Relaxed crystal structures

Ho3CO2 (C2/c), relaxed in r2SCAN:
{"group": "C2/c", "cell": {"a": 5.93, "b": 10.297, "c": 5.962, "beta": 109.65}, "sites": [["Ho", "4c", 0.25, 0.25, 0], ["Ho", "8f", 0.2448, 0.0812, 0.5012], ["C", "4e", 0, 0.9166, 0.25], ["O", "4e", 0, 0.2476, 0.25], ["O", "4e", 0, 0.5838, 0.25]]}

Ba3O2Br (P-3m1), relaxed in r2SCAN:
{"group": "P-3m1", "cell": {"a": 4.01, "c": 10.875}, "sites": [["Ba", "1a", 0, 0, 0], ["Ba", "2d", "2/3", "1/3", 0.2755], ["O", "2d", "1/3", "2/3", 0.1543], ["Br", "1b", 0, 0, 0.5]]}

RbCu3O2 (P-3m1), relaxed in r2SCAN:
{"group": "P-3m1", "cell": {"a": 5.062, "c": 5.26}, "sites": [["Rb", "1a", 0, 0, 0], ["Cu", "3f", 0.5, 0, 0.5], ["O", "2d", "1/3", "2/3", 0.289]]}
